Relaxed surfaces of HgZn4Te5 (P21)

Miller indices refer to the conventional cell with roughly a = 7.5 Å, b = 7.2 Å, c = 11.5 Å, beta = 109.1°. A slab's termination, or an adsorbate's site, needn't be the most stable one. Unless it was free, the lattice is the bulk crystal's, which may come from another functional.

A (001) slab (2 Hg, 10 Te and 8 Zn atoms), relaxed in r2SCAN+rVV10 with the first 4 atoms held:
20
Lattice="7.1658 0 0 0 7.5248 0 0 0 23.1032" pbc="T T F"
Zn 3.59 2.518 11.584
Zn 0.007 5.011 11.643
Te 4.525 4.986 11.629
Te 0.955 2.56 11.734
Te 0.895 2.454 6.919
Te 4.48 5.085 7.188
Zn 3.267 2.907 7.781
Zn 6.908 4.554 7.832
Hg 0.008 1.364 9.339
Te 4.335 1.205 9.424
Zn 3.61 6.145 9.418
Te 0.943 6.165 9.469
Te 4.521 1.192 13.659
Zn 3.62 6.227 13.805
Te 0.939 6.301 13.771
Zn 0.003 1.278 13.857
Hg 3.241 2.944 15.441
Zn 6.853 4.658 15.357
Te 0.644 2.406 16.133
Te 4.482 5.304 16.098

A (001) slab (2 Hg, 10 Te and 8 Zn atoms), relaxed in r2SCAN+rVV10 with the first 4 atoms held:
20
Lattice="7.1658 0 0 0 7.5248 0 0 0 23.0376" pbc="T T F"
Zn 0.001 1.306 11.433
Te 4.531 1.399 11.476
Te 0.746 6.302 11.519
Hg 3.556 6.273 11.495
Te 4.467 1.324 7.035
Te 0.882 6.203 7.075
Zn 3.312 6.677 7.732
Zn 6.885 0.857 7.754
Zn 3.602 2.452 9.231
Te 4.535 4.937 9.204
Te 0.939 2.554 9.301
Zn 0.029 5.069 9.275
Te 0.941 2.559 13.544
Zn 3.586 2.467 13.709
Zn 0.034 5.039 13.744
Te 4.539 4.946 13.794
Hg 6.828 0.804 15.322
Zn 3.261 6.62 15.297
Te 4.228 1.358 15.99
Te 0.893 5.98 16.025
